Relaxed structures: Fm-3m Pt(111) on Fddd TiSi2(111)

7 cells of Pt(111) on 2 of TiSi2(111), with [1-21] along [1-10]; the film is strained by −1.3% and −2.9% in the plane and +3.0% along its normal. The learned potential PET-MAD placed the film on the substrate, for up to three pairs of terminations. DFT then relaxed up to 6 Å on each side of the interface, with the rest of the substrate held and the rest of the film rigid, and the same atoms of each slab alone.

The interface (Pt42Si32Ti16), relaxed in r2SCAN+rVV10:
90
Lattice="4.7565 0 0 -2.3574 9.4581 0 0 0 40.32" pbc="T T F"
Si 3.594 3.969 6.53
Si 0.037 8.698 6.53
Si 0.135 2.034 7.108
Si 1.334 6.763 7.108
Ti 1.262 4.309 7.452
Ti 2.461 9.039 7.452
Ti 2.436 1.538 8.253
Ti -1.121 6.267 8.253
Si 3.681 3.755 8.864
Si 0.124 8.484 8.864
Si 0.089 0.939 9.595
Si 1.288 5.668 9.595
Si 1.218 3.168 9.867
Si 2.418 7.897 9.867
Si 2.374 0.414 10.841
Si -1.183 5.144 10.841
Ti 3.631 2.582 11.15
Ti 0.074 7.311 11.15
Ti 1.241 4.511 12.057
Ti 2.441 9.24 12.057
Si 1.262 1.989 12.381
Si 2.461 6.718 12.381
Si 3.64 3.903 13.31
Si 0.083 8.632 13.31
Si 3.578 1.402 13.591
Si 0.021 6.131 13.591
Si 1.2 3.315 14.52
Si 2.399 8.044 14.52
Ti 1.22 0.793 14.844
Ti 2.42 5.522 14.844
Ti 3.566 2.713 15.763
Ti 0.038 7.449 15.776
Si 3.613 0.198 16.07
Si 0.066 4.902 16.076
Si 1.182 2.113 17.012
Si 2.459 6.807 17.025
Si 2.368 4.329 17.293
Si -1.235 9.089 17.31
Si -0.011 6.253 18.138
Si 3.469 1.53 18.208
Ti 1.179 8.455 18.433
Ti 0.021 3.729 18.576
Ti 2.562 5.595 19.481
Ti 0.916 0.929 19.582
Si 2.39 3.084 19.768
Si -0.866 7.835 20.06
Si 3.169 0.381 20.476
Si 0.288 5.517 20.453
Pt 1.634 7.649 21.005
Pt -0.708 3.66 21.513
Pt 1.723 2.313 21.921
Pt 1.643 4.979 22.225
Pt -0.889 6.447 22.205
Pt -0.679 9.09 22.183
Pt 4.175 1.064 22.342
Pt 0.905 6.43 24.445
Pt 3.282 2.398 24.492
Pt 0.89 3.697 24.451
Pt 3.295 5.057 24.49
Pt -1.484 7.77 24.506
Pt 0.938 9.107 24.513
Pt 0.954 1.02 24.559
Pt 0.157 2.362 26.832
Pt 2.532 3.713 26.816
Pt 0.155 5.053 26.82
Pt 2.535 6.407 26.821
Pt 0.176 7.753 26.81
Pt -2.199 9.109 26.842
Pt 2.542 1.01 26.86
Pt 4.184 0.982 29.146
Pt 1.809 2.333 29.146
Pt -0.566 3.684 29.146
Pt 1.815 5.035 29.146
Pt -0.56 6.387 29.146
Pt 1.821 7.738 29.146
Pt -0.554 9.089 29.146
Pt 1.015 0.979 31.469
Pt 3.396 2.33 31.469
Pt 1.021 3.681 31.469
Pt 3.402 5.032 31.469
Pt 1.027 6.383 31.469
Pt -1.349 7.734 31.469
Pt 1.032 9.085 31.469
Pt 2.601 0.98 33.832
Pt 0.225 2.331 33.832
Pt 2.607 3.682 33.832
Pt 0.231 5.033 33.832
Pt 2.613 6.384 33.832
Pt 0.237 7.736 33.832
Pt -2.138 9.087 33.832

The strained slab of Fm-3m Pt(111) alone (Pt42), relaxed in r2SCAN+rVV10:
42
Lattice="4.7565 0 0 -2.3574 9.4581 0 0 0 25.6" pbc="T T F"
Pt 4.018 1.038 7.005
Pt 1.643 2.389 7.005
Pt -0.733 3.74 7.005
Pt 1.649 5.091 7.005
Pt -0.726 6.442 7.005
Pt 1.655 7.794 7.005
Pt -0.721 9.145 7.005
Pt 0.848 1.023 9.337
Pt 3.229 2.374 9.337
Pt 0.854 3.725 9.337
Pt 3.235 5.077 9.337
Pt 0.86 6.428 9.337
Pt -1.515 7.779 9.337
Pt 0.866 9.13 9.337
Pt 2.449 1.021 11.647
Pt 0.074 2.372 11.647
Pt 2.455 3.724 11.647
Pt 0.079 5.075 11.647
Pt 2.461 6.426 11.647
Pt 0.085 7.777 11.647
Pt 2.467 9.128 11.647
Pt 4.05 1.016 13.958
Pt 1.674 2.368 13.958
Pt -0.701 3.719 13.958
Pt 1.68 5.07 13.958
Pt -0.695 6.421 13.958
Pt 1.686 7.772 13.958
Pt -0.689 9.123 13.958
Pt 0.88 1.013 16.28
Pt 3.261 2.364 16.28
Pt 0.886 3.715 16.28
Pt 3.267 5.066 16.28
Pt 0.892 6.418 16.28
Pt -1.483 7.769 16.28
Pt 0.898 9.12 16.28
Pt 2.466 1.014 18.644
Pt 0.091 2.366 18.644
Pt 2.472 3.717 18.644
Pt 0.097 5.068 18.644
Pt 2.478 6.419 18.644
Pt 0.103 7.77 18.644
Pt -2.272 9.121 18.644
